Relaxed crystal structures

Ta3MoS8 (Cm), relaxed in r2SCAN+rVV10:
{"group": "Cm", "cell": {"a": 24.532, "b": 3.295, "c": 5.704, "beta": 94.47}, "sites": [["Ta", "2a", 0, 0, 0], ["Ta", "2a", 0.2502, 0, 0.7447], ["Ta", "2a", 0.4999, 0, 0.5018], ["Mo", "2a", 0.7503, 0, 0.2501], ["S", "2a", 0.0638, 0, 0.3541], ["S", "2a", 0.1883, 0, 0.0645], ["S", "2a", 0.3124, 0, 0.106], ["S", "2a", 0.4358, 0, 0.8114], ["S", "2a", 0.5644, 0, 0.8545], ["S", "2a", 0.6872, 0, 0.5574], ["S", "2a", 0.8135, 0, 0.5997], ["S", "2a", 0.9362, 0, 0.3109]]}

Co2TaAl (Fm-3m), relaxed in r2SCAN+rVV10:
{"group": "Fm-3m", "cell": {"a": 5.907}, "sites": [["Ta", "4a", 0, 0, 0], ["Al", "4b", 0.5, 0.5, 0.5], ["Co", "8c", 0.25, 0.25, 0.25]]}

Fe2TaSi (Fm-3m), relaxed in r2SCAN+rVV10:
{"group": "Fm-3m", "cell": {"a": 5.818}, "sites": [["Ta", "4a", 0, 0, 0], ["Si", "4b", 0.5, 0.5, 0.5], ["Fe", "8c", 0.25, 0.25, 0.25]]}

TiTa3S6 (P6322), relaxed in r2SCAN+rVV10:
{"group": "P6_322", "cell": {"a": 5.735, "c": 12.508}, "sites": [["Ta", "2a", 0, 0, 0], ["Ta", "4f", "1/3", "2/3", 0.9984], ["Ti", "2c", "1/3", "2/3", 0.25], ["S", "12i", 0.3319, -0.0001, 0.126]]}

K2TiTaS4 (P63/mmc), relaxed in r2SCAN:
{"group": "P6_3/mmc", "cell": {"a": 3.525, "c": 30.206}, "sites": [["Ti", "2a", 0, 0, 0], ["Ta", "2d", "1/3", "2/3", 0.75], ["K", "4f", "1/3", "2/3", 0.6221], ["S", "4f", "1/3", "2/3", 0.0468], ["S", "4e", 0, 0, 0.2001]]}

Cu2TaNiS4 (P-42m), relaxed in r2SCAN+rVV10:
{"group": "P-42m", "cell": {"a": 5.427, "c": 5.415}, "sites": [["Ta", "1a", 0, 0, 0], ["Ni", "1c", 0, 0, 0.5], ["Cu", "2e", 0.5, 0, 0], ["S", "4n", 0.2432, 0.2432, 0.251]]}

LiCu10Ta4Ni2S16 (P-4m2), relaxed in r2SCAN+rVV10:
{"group": "P-4m2", "cell": {"a": 7.714, "c": 10.806}, "sites": [["Li", "1a", 0, 0, 0], ["Ni", "2g", 0, 0.5, -0.0004], ["Cu", "2g", 0, 0.5, 0.4992], ["Cu", "8l", 0.2516, 0.2525, 0.2473], ["Ta", "2g", 0, 0.5, 0.2469], ["Ta", "2g", 0, 0.5, 0.7507], ["S", "4j", 0.2597, 0, 0.1227], ["S", "4j", 0.2549, 0, 0.6297], ["S", "4k", 0.758, 0.5, 0.1212], ["S", "4k", 0.7545, 0.5, 0.6286]]}

Cu13Ta4Ni2WS20 (P-42m), relaxed in r2SCAN+rVV10:
{"group": "P-42m", "cell": {"a": 5.401, "c": 27.172}, "sites": [["W", "1a", 0, 0, 0], ["Ni", "2e", 0.5, 0, 0], ["Ta", "2g", 0, 0, 0.1984], ["Ta", "2g", 0, 0, 0.3995], ["Cu", "2g", 0, 0, 0.0979], ["Cu", "2g", 0, 0, 0.299], ["Cu", "1c", 0, 0, 0.5], ["Cu", "4m", 0, 0.5, 0.1985], ["Cu", "4m", 0, 0.5, 0.3995], ["S", "4n", 0.2462, 0.2462, 0.0466], ["S", "4n", 0.2461, 0.2461, 0.2478], ["S", "4n", 0.2461, 0.2461, 0.4488], ["S", "4n", 0.2461, 0.2461, 0.6499], ["S", "4n", 0.2464, 0.2464, 0.8509]]}

Cu9ZnTa4Ni2S16 (I-42m), relaxed in r2SCAN:
{"group": "I-42m", "cell": {"a": 10.954, "c": 10.954}, "sites": [["Zn", "2a", 0, 0, 0], ["Cu", "2b", 0, 0, 0.5], ["Ni", "4c", 0, 0.5, 0], ["Ta", "4d", 0, 0.5, 0.25], ["Ta", "4e", 0, 0, 0.2552], ["Cu", "16j", 0.2511, 0.0044, 0.2503], ["S", "8i", 0.1224, 0.1224, 0.3733], ["S", "8i", 0.1218, 0.1218, 0.8681], ["S", "16j", 0.1182, 0.6221, 0.3754]]}

TaFeRuAl (F-43m), relaxed in r2SCAN+rVV10:
{"group": "F-43m", "cell": {"a": 6.009}, "sites": [["Ta", "4a", 0, 0, 0], ["Al", "4b", 0.5, 0.5, 0.5], ["Fe", "4c", 0.25, 0.25, 0.25], ["Ru", "4d", 0.75, 0.75, 0.75]]}

Ta4Fe4Ru4Al3Sn (P-43m), relaxed in r2SCAN:
{"group": "P-43m", "cell": {"a": 6.089}, "sites": [["Sn", "1a", 0, 0, 0], ["Al", "3c", 0, 0.5, 0.5], ["Ta", "1b", 0.5, 0.5, 0.5], ["Ta", "3d", 0.5, 0, 0], ["Fe", "4e", 0.2529, 0.2529, 0.2529], ["Ru", "4e", 0.7463, 0.7463, 0.7463]]}

TiTa2Nb2S8 (P-6m2), relaxed in r2SCAN:
{"group": "P-6m2", "cell": {"a": 6.659, "c": 12.364}, "sites": [["Ta", "1a", 0, 0, 0], ["Ta", "3j", 0.4945, 0.5055, 0], ["Nb", "1b", 0, 0, 0.5], ["Nb", "3k", 0.5052, 0.4948, 0.5], ["Ti", "2g", 0, 0, 0.251], ["S", "2h", "1/3", "2/3", 0.1283], ["S", "6n", 0.833, 0.167, 0.1266], ["S", "2i", "2/3", "1/3", 0.3715], ["S", "6n", 0.1667, 0.8333, 0.3724]]}

TiTa4Se2S6 (P63/mmc), relaxed in r2SCAN+rVV10:
{"group": "P6_3/mmc", "cell": {"a": 6.672, "c": 12.408}, "sites": [["Ti", "2a", 0, 0, 0], ["Ta", "2b", 0, 0, 0.25], ["Ta", "6h", 0.498, 0.996, 0.25], ["Se", "4f", "1/3", "2/3", 0.1114], ["S", "12k", 0.8335, 0.667, 0.124]]}

Ti2Ta3Nb4WS16 (P-6m2), relaxed in r2SCAN+rVV10:
{"group": "P-6m2", "cell": {"a": 6.613, "c": 12.404}, "sites": [["W", "1a", 0, 0, 0], ["Ta", "3j", 0.4952, 0.5048, 0], ["Nb", "1b", 0, 0, 0.5], ["Nb", "3k", 0.5049, 0.4951, 0.5], ["Ti", "2g", 0, 0, 0.2518], ["S", "2h", "1/3", "2/3", 0.129], ["S", "6n", 0.8338, 0.1662, 0.1244], ["S", "2i", "2/3", "1/3", 0.371], ["S", "6n", 0.1672, 0.8328, 0.3727]]}

TiTa4Se6S2 (P63/mmc), relaxed in r2SCAN+rVV10:
{"group": "P6_3/mmc", "cell": {"a": 6.845, "c": 12.94}, "sites": [["Ti", "2a", 0, 0, 0], ["Ta", "2b", 0, 0, 0.25], ["Ta", "6h", 0.489, 0.978, 0.25], ["S", "4f", "1/3", "2/3", 0.1268], ["Se", "12k", 0.8304, 0.6608, 0.1219]]}

TiTa4Se5S3 (P63mc), relaxed in r2SCAN+rVV10:
{"group": "P6_3mc", "cell": {"a": 6.781, "c": 12.734}, "sites": [["Ti", "2a", 0, 0, 0.012], ["Ta", "2a", 0, 0, 0.2529], ["Ta", "6c", 0.4961, 0.5039, 0.2498], ["Se", "2b", "1/3", "2/3", 0.1154], ["Se", "2b", "1/3", "2/3", 0.3842], ["S", "6c", 0.8345, 0.1655, 0.131], ["Se", "6c", 0.8306, 0.1694, 0.384]]}
